Relaxed structures from a DFT study of interstitial C near the interface of SiO2 on the polar faces of 4H-SiC

They can include metastable forms and reference structures, such as a clean host or a free molecule. Learned potentials proposed many of the starting structures, and made any amorphous part.

A periodic cell (C183H16O126Si240), relaxed in HSE06:
565
Lattice="10.6704 11.089 0 -11.524 11.089 0 -0.8096 0.6209 25.9901" pbc="T T T"
C 4.057 4.624 0.531
C 3.635 15.715 0.514
C 3.159 7.598 0.623
C 2.744 18.708 0.641
C 0.954 5.29 0.722
C -4.942 6.856 0.715
C 6.171 6.868 0.691
C -2.825 9.026 0.714
C 8.285 9.035 0.708
C -3.557 12.132 0.745
C -6.586 12.721 0.662
C 4.508 12.718 0.67
C 0.553 16.38 0.734
C 1.89 2.377 0.779
C -1.086 3.044 0.813
C -1.921 6.062 0.826
C 0.178 8.284 0.823
C -5.789 9.812 0.794
C 5.308 9.812 0.781
C 2.322 10.548 0.775
C -8.774 10.557 0.778
C -0.67 11.195 0.781
C 10.433 11.203 0.786
C 7.54 12.12 0.753
C 1.465 13.46 0.774
C -1.504 14.135 0.803
C -4.486 14.975 0.789
C 6.607 14.969 0.792
C -2.328 17.146 0.826
C -0.239 19.374 0.818
Si 2.74 5.834 1.184
Si 3.203 13.981 1.248
Si 2.331 16.934 1.185
Si -6.219 8.081 1.343
Si 4.875 8.077 1.314
Si -4.061 10.323 1.284
Si 7.038 10.317 1.284
Si -7.894 13.979 1.255
Si -5.781 16.219 1.293
Si 5.31 16.21 1.303
Si 0.604 3.572 1.399
Si -2.362 4.313 1.409
Si -0.232 6.578 1.446
Si -3.247 7.318 1.364
Si 1.894 8.806 1.355
Si -1.117 9.495 1.391
Si -7.058 11.039 1.375
Si 4.037 11.036 1.374
Si -10.058 11.748 1.399
Si 1.036 11.741 1.393
Si -4.923 13.261 1.364
Si 6.173 13.256 1.366
Si 0.186 14.661 1.399
Si -2.781 15.402 1.407
Si -0.644 17.667 1.448
Si -3.657 18.412 1.353
Si 1.473 19.903 1.358
Si -1.534 20.589 1.389
Si -1.887 12.449 1.511
Si 9.208 12.447 1.52
C 2.745 5.834 3.131
C 2.327 16.927 3.134
C -3.223 7.316 3.244
C -6.218 8.068 3.225
C 4.876 8.064 3.205
C 1.906 8.797 3.24
C -4.062 10.31 3.201
C 7.035 10.305 3.199
C 4.037 11.029 3.249
C -4.927 13.237 3.247
C 6.17 13.234 3.248
C -7.902 13.982 3.176
C 3.195 13.982 3.173
C -5.793 16.2 3.195
C 5.302 16.195 3.203
C -3.644 18.405 3.235
C 1.481 19.89 3.243
C 0.62 3.604 3.275
C -2.362 4.351 3.277
C -0.223 6.565 3.298
C -1.098 9.517 3.27
C -7.059 11.033 3.252
C -10.052 11.753 3.275
C 1.044 11.751 3.27
C -1.919 12.472 3.343
C 9.177 12.471 3.35
C 0.196 14.692 3.274
C -2.786 15.44 3.275
C -0.642 17.656 3.299
C -1.521 20.607 3.268
Si 2.341 4.119 3.831
Si 4.447 6.337 3.82
Si -4.505 8.569 3.843
Si 6.59 8.565 3.833
Si -6.212 14.475 3.847
Si 1.917 15.21 3.829
Si 4.023 17.426 3.83
Si 0.212 1.891 3.932
Si -0.652 4.839 3.901
Si -3.66 5.591 3.862
Si 1.495 7.065 3.857
Si -1.517 7.8 3.895
Si -7.488 9.304 3.873
Si 3.608 9.299 3.866
Si 0.619 10.02 3.886
Si -2.371 10.747 3.907
Si 8.726 10.744 3.907
Si -5.351 11.515 3.869
Si 5.745 11.512 3.868
Si -8.336 12.263 3.868
Si 2.76 12.262 3.863
Si -0.214 12.979 3.929
Si -3.224 13.718 3.899
Si 7.872 13.717 3.901
Si 4.884 14.471 3.85
Si -1.076 15.928 3.899
Si -4.084 16.681 3.856
Si 1.074 18.157 3.859
Si -1.939 18.889 3.892
Si 0.194 21.111 3.889
C 2.344 4.122 5.738
C 4.453 6.341 5.724
C 1.493 7.069 5.75
C -4.507 8.564 5.739
C 6.588 8.561 5.732
C -6.21 14.469 5.745
C 4.887 14.466 5.748
C 1.918 15.212 5.738
C -4.082 16.683 5.746
C 4.028 17.43 5.731
C 0.202 1.894 5.802
C -0.654 4.846 5.776
C -3.656 5.593 5.751
C -1.513 7.804 5.775
C -7.489 9.302 5.764
C 3.608 9.299 5.759
C 0.622 10.026 5.778
C 8.724 10.75 5.784
C -2.373 10.752 5.785
C -5.353 11.504 5.758
C 5.743 11.502 5.757
C -8.338 12.259 5.766
C 2.758 12.258 5.763
C -0.225 12.983 5.8
C -3.226 13.718 5.776
C 7.87 13.717 5.778
C -1.08 15.935 5.774
C 1.069 18.16 5.751
C -1.939 18.893 5.772
C 0.195 21.116 5.78
Si 0.641 3.626 6.385
Si -2.37 4.358 6.376
Si 2.764 5.841 6.383
Si -0.216 6.575 6.373
Si -3.233 7.325 6.364
Si -6.212 8.065 6.373
Si 4.885 8.063 6.369
Si 1.909 8.794 6.39
Si -1.086 9.528 6.401
Si -4.082 10.275 6.399
Si 7.014 10.273 6.397
Si -7.059 11.024 6.394
Si 4.038 11.022 6.391
Si -10.041 11.755 6.408
Si 1.056 11.754 6.406
Si -1.944 12.481 6.388
Si 9.152 12.48 6.389
Si -4.938 13.225 6.38
Si 6.159 13.223 6.38
Si -7.909 13.98 6.389
Si 3.187 13.978 6.389
Si 0.215 14.715 6.383
Si -2.796 15.448 6.373
Si -5.795 16.199 6.359
Si 5.303 16.197 6.363
Si 2.337 16.93 6.385
Si -0.641 17.665 6.372
Si -3.66 18.414 6.361
Si 1.482 19.884 6.392
Si -1.513 20.617 6.402
C -0.211 6.581 8.247
C -3.235 7.333 8.237
C -2.793 15.446 8.249
C -5.798 16.201 8.241
C 5.299 16.2 8.243
C -0.638 17.671 8.246
C -3.662 18.422 8.235
C 0.646 3.628 8.26
C -2.366 4.357 8.251
C 2.76 5.841 8.279
C -6.21 8.064 8.265
C 4.887 8.063 8.263
C -9.189 8.797 8.28
C 1.908 8.796 8.279
C -1.085 9.535 8.283
C -4.083 10.28 8.288
C 7.014 10.278 8.286
C -7.062 11.021 8.288
C 4.035 11.02 8.286
C -10.044 11.759 8.294
C 1.053 11.758 8.293
C -1.947 12.479 8.258
C 9.15 12.479 8.259
C -4.943 13.215 8.26
C 6.154 13.214 8.26
C -7.909 13.974 8.286
C 3.187 13.973 8.285
C 0.219 14.717 8.258
C 2.333 16.93 8.28
C -1.512 20.624 8.283
Si -1.056 3.105 8.849
Si -1.934 6.115 8.824
Si -1.483 14.194 8.847
Si -4.533 14.947 8.833
Si 6.565 14.946 8.835
Si -2.361 17.205 8.822
Si 1.054 5.346 8.911
Si -4.933 6.831 8.887
Si -7.908 7.565 8.916
Si 3.19 7.565 8.915
Si 0.199 8.3 8.901
Si -2.8 9.046 8.903
Si -5.788 9.784 8.922
Si 5.309 9.783 8.921
Si -8.764 10.523 8.916
Si 2.333 10.522 8.915
Si -11.76 11.266 8.909
Si -0.663 11.266 8.907
Si -3.649 12.007 8.915
Si 7.448 12.006 8.915
Si -6.641 12.741 8.941
Si 4.456 12.739 8.94
Si -9.613 13.49 8.926
Si 1.484 13.489 8.924
Si -7.489 15.697 8.917
Si 3.607 15.696 8.917
Si 0.627 16.435 8.91
Si -5.36 17.92 8.886
Si -0.228 19.389 8.901
Si -3.227 20.134 8.902
C -1.044 3.094 10.707
C -1.935 6.122 10.67
C -1.471 14.183 10.705
C -4.542 14.938 10.682
C 6.556 14.937 10.682
C -2.362 17.211 10.668
C 1.052 5.343 10.818
C -4.932 6.831 10.781
C -7.905 7.568 10.818
C 3.193 7.568 10.819
C 0.194 8.296 10.789
C -2.803 9.046 10.794
C -5.789 9.785 10.823
C 5.308 9.784 10.823
C -8.77 10.525 10.802
C 2.328 10.524 10.802
C -11.765 11.275 10.797
C -0.668 11.275 10.796
C -3.646 12.013 10.822
C 7.451 12.012 10.823
C -9.616 13.5 10.829
C 1.481 13.499 10.827
C -7.486 15.699 10.821
C 3.611 15.698 10.821
C 0.624 16.432 10.816
C -5.359 17.92 10.781
C -0.233 19.384 10.788
C -3.229 20.135 10.794
C -6.645 12.741 10.867
C 4.452 12.739 10.866
Si -2.365 4.355 11.088
Si -2.792 15.444 11.087
Si -5.327 5.094 11.384
Si -0.258 6.562 11.394
Si -3.216 7.3 11.383
Si -9.201 8.8 11.415
Si 1.897 8.8 11.417
Si -1.084 9.543 11.391
Si -4.079 10.282 11.436
Si 7.019 10.281 11.436
Si -10.053 11.766 11.406
Si 1.045 11.765 11.405
Si -1.938 12.516 11.45
Si -4.919 13.255 11.448
Si 6.178 13.255 11.447
Si -5.753 16.183 11.385
Si 2.337 16.933 11.449
Si -0.686 17.651 11.393
Si -3.643 18.389 11.384
Si -1.511 20.632 11.392
Si -1.511 1.427 11.451
Si 0.604 3.623 11.456
Si 2.764 5.844 11.452
Si -6.197 8.062 11.46
Si 4.9 8.061 11.462
Si -7.076 11 11.478
Si 4.021 10.999 11.479
Si -7.924 13.992 11.5
Si 3.173 13.991 11.498
Si 0.176 14.711 11.453
C -2.359 4.34 12.81
C -2.786 15.428 12.809
C -5.281 5.084 13.262
C -0.287 6.532 13.293
C -3.199 7.27 13.276
C -9.222 8.798 13.287
C 1.877 8.797 13.29
C -1.083 9.559 13.257
C -4.081 10.283 13.323
C 7.018 10.282 13.322
C -10.05 11.769 13.261
C 1.047 11.768 13.26
C -5.707 16.172 13.263
C -0.715 17.621 13.292
C -3.625 18.359 13.277
C -1.509 20.648 13.259
C -1.516 1.454 13.424
C 0.562 3.628 13.408
C 2.783 5.86 13.356
C -6.181 8.058 13.399
C 4.918 8.057 13.401
C -7.08 10.983 13.399
C 4.018 10.982 13.401
C -1.943 12.543 13.422
C -4.905 13.27 13.377
C 6.192 13.27 13.376
C 0.135 14.716 13.403
C 2.355 16.949 13.351
C -7.943 14.014 13.461
C 3.153 14.012 13.459
Si -0.906 4.794 13.84
Si -3.461 5.438 13.785
Si -1.504 7.815 13.837
Si -1.332 15.883 13.838
Si -3.887 16.527 13.785
Si -1.93 18.905 13.841
Si -2.744 2.883 13.868
Si -6.545 6.301 13.913
Si 4.554 6.3 13.917
Si 1.419 7.073 13.892
Si -10.482 10.048 13.88
Si 0.615 10.047 13.878
Si -2.37 10.777 13.92
Si 8.727 10.777 13.922
Si -3.17 13.972 13.867
Si 0.991 18.162 13.887
Si 0.222 1.875 13.989
Si 2.243 4.2 14.043
Si -4.437 8.528 13.951
Si 6.662 8.528 13.954
Si -7.546 9.218 14.027
Si 3.554 9.217 14.033
Si -5.358 11.523 13.963
Si 5.742 11.522 13.96
Si -8.366 12.239 13.959
Si 2.731 12.238 13.959
Si -0.206 12.963 13.986
Si -6.176 14.507 13.957
Si 4.919 14.507 13.955
Si 1.816 15.288 14.036
C -2.38 4.408 15.126
C -2.806 15.497 15.125
H 1.259 7.144 15.339
H 0.83 18.234 15.334
O -6.309 6.17 15.54
O 4.793 6.166 15.545
O -1.562 7.946 15.466
O -10.431 10.218 15.524
O 0.662 10.215 15.521
O -2.365 10.516 15.549
O -1.988 19.036 15.47
O 0.423 1.66 15.649
O -4.11 8.565 15.58
O 6.99 8.566 15.583
O -7.781 8.947 15.643
O 3.325 8.944 15.65
O 8.734 10.516 15.551
O -5.472 11.547 15.579
O 5.644 11.543 15.575
O -8.576 12.119 15.587
O 2.516 12.117 15.587
O -0.009 12.747 15.646
O -6.011 14.724 15.586
O 5.082 14.728 15.584
O 1.556 15.581 15.649
O 1.986 4.493 15.659
Si -2.614 9.006 16.111
Si -3.039 20.097 16.119
H -2.399 4.449 16.211
Si -10 11.637 16.214
Si 1.091 11.634 16.212
H -2.823 15.538 16.21
Si -6.341 16.008 16.514
Si 4.751 16.013 16.509
H -0.704 1.776 17.092
Si 2.398 5.145 17.094
O 2.446 6.759 17.083
Si -8.041 8.258 17.103
Si 3.069 8.259 17.114
Si -5.322 11.857 17.143
Si 5.786 11.856 17.138
H -1.143 12.856 17.089
Si 1.962 16.236 17.083
O 2.003 17.85 17.076
O -4.091 12.882 17.321
O 7.022 12.874 17.328
O -7.648 15.662 17.396
O 3.442 15.674 17.391
O -4.837 5.294 17.642
O -5.26 16.377 17.649
O -2.354 8.95 17.677
O -6.654 12.572 17.744
O 4.452 12.587 17.709
O -2.778 20.049 17.685
O -6.591 8.209 17.795
O 4.518 8.213 17.812
O -9.879 11.503 17.815
O 1.202 11.497 17.812
O -5.051 10.424 17.859
O 6.049 10.427 17.861
O -1.528 12.646 17.948
O -1.083 1.561 17.953
O -9.042 9.104 18.052
O 2.06 9.105 18.055
O 1.512 4.614 18.339
O 1.067 15.697 18.317
Si -2.935 13.268 18.38
Si 8.175 13.256 18.39
O -2.392 3.789 18.513
O -2.816 14.89 18.498
Si -5.538 9.084 18.632
O -2.158 6.49 18.711
Si 5.564 9.097 18.653
O -2.588 17.588 18.699
Si -2.731 7.994 18.916
Si -9.626 10.33 18.933
Si 1.462 10.327 18.933
Si -3.145 19.094 18.931
O -4.341 8.069 19.008
O -4.754 19.187 19.044
Si -6.978 13.326 19.146
Si 4.109 13.332 19.11
Si -5.234 5.061 19.236
O 2.546 13.711 19.248
Si -5.654 16.143 19.245
O -8.532 13.73 19.306
O -6.039 14.588 19.413
O 5.031 14.602 19.4
Si -2.415 5.084 19.486
Si -2.837 16.182 19.476
Si 1.447 14.815 19.636
Si 1.883 3.747 19.671
H -6.279 5.965 19.706
O 0.056 10.02 19.657
H -6.706 17.037 19.715
O -0.357 21.124 19.666
O -3.374 12.588 19.78
O 7.747 12.56 19.787
O -6.227 9.569 19.996
O 4.868 9.598 20.004
O -3.893 5.244 20.125
O -8.581 10.666 20.146
O 2.498 10.683 20.144
O -4.31 16.336 20.126
O 0.529 3.035 20.198
O -2.101 8.628 20.242
O 4.524 12.277 20.243
O 0.093 14.114 20.179
O -6.566 12.266 20.282
O -2.476 19.694 20.257
O -1.742 15.962 20.635
O -1.328 4.861 20.651
Si -7.037 10.779 20.667
Si 4.043 10.802 20.662
Si -1.045 9.708 20.795
Si -1.435 20.784 20.819
O 2.412 4.701 20.902
O 2.006 15.755 20.863
Si -0.521 3.613 21.299
O -1.865 11.009 21.288
O 9.247 10.983 21.316
Si -2.863 12.284 21.274
Si 8.252 12.262 21.285
Si -0.946 14.707 21.283
O -1.551 2.466 21.742
O -1.991 13.575 21.733
O 1.005 6.718 21.824
O 0.64 17.797 21.763
O -0.33 9.008 22.064
O -0.674 20.1 22.076
Si 1.628 5.272 22.209
O -6.581 10.7 22.221
O 4.482 10.793 22.218
O -4.179 12.048 22.209
O 6.935 12.043 22.224
Si 1.235 16.342 22.168
O 0.396 4.228 22.505
O -0.012 15.32 22.478
O 3.94 8.142 22.624
Si 0.064 7.629 22.769
Si -0.226 18.724 22.767
Si -5.471 11.541 23.067
Si 5.637 11.541 23.074
O -1.239 6.745 23.187
O -1.533 17.867 23.231
O 2.118 16.585 23.503
O 2.496 5.511 23.561
C 3.911 8.114 23.833
O -6.29 12.671 23.852
O 4.864 12.658 23.924
O -2.317 4.444 24.141
O 0.877 7.957 24.133
O -2.669 15.534 24.121
O 0.721 19.012 24.054
O 6.158 10.562 24.243
O -7.427 14.791 24.238
O 3.672 14.772 24.24
O -1.305 2.054 24.349
O -6.018 5.981 24.332
O -7.164 8.169 24.288
O -4.429 8.25 24.302
O -4.925 10.657 24.293
O -1.761 13.109 24.338
O -4.673 19.284 24.311
O -8.705 10.112 24.36
O 2.359 10.057 24.37
O -2.381 10.369 24.362
O 0.009 11.248 24.357
O -11.083 11.251 24.358
O 2.243 12.621 24.377
O -8.887 12.665 24.388
O -6.476 17.084 24.372
O -2.796 21.504 24.353
Si -1.557 5.859 24.491
Si -1.901 16.942 24.495
Si -7.869 16.255 24.647
Si 3.252 16.253 24.614
Si 2.275 8.48 24.746
Si -5.78 7.506 24.839
Si 5.441 7.528 24.804
Si -8.655 8.557 24.783
Si -3.785 9.674 24.848
Si 7.359 9.674 24.838
Si -7.441 13.295 24.768
Si 3.67 13.282 24.781
Si -9.586 11.318 24.927
Si 1.51 11.297 24.925
Si -1.458 11.619 24.909
Si 9.654 11.649 24.915
Si -2.297 3.111 25.083
Si -2.716 14.201 25.069
O -0.142 5.649 25.304
O -0.492 16.732 25.312
O -2.574 6.757 25.383
O -4.069 13.228 25.361
O 7.053 13.189 25.369
O -2.93 17.811 25.393
H 1.001 3.004 25.675
H -0.652 8.858 25.72
H -6.628 10.445 25.692
H 4.471 10.458 25.679
H 0.573 14.092 25.67
H -5.259 15.576 25.686
H 5.833 15.58 25.688
H -1.065 19.95 25.714
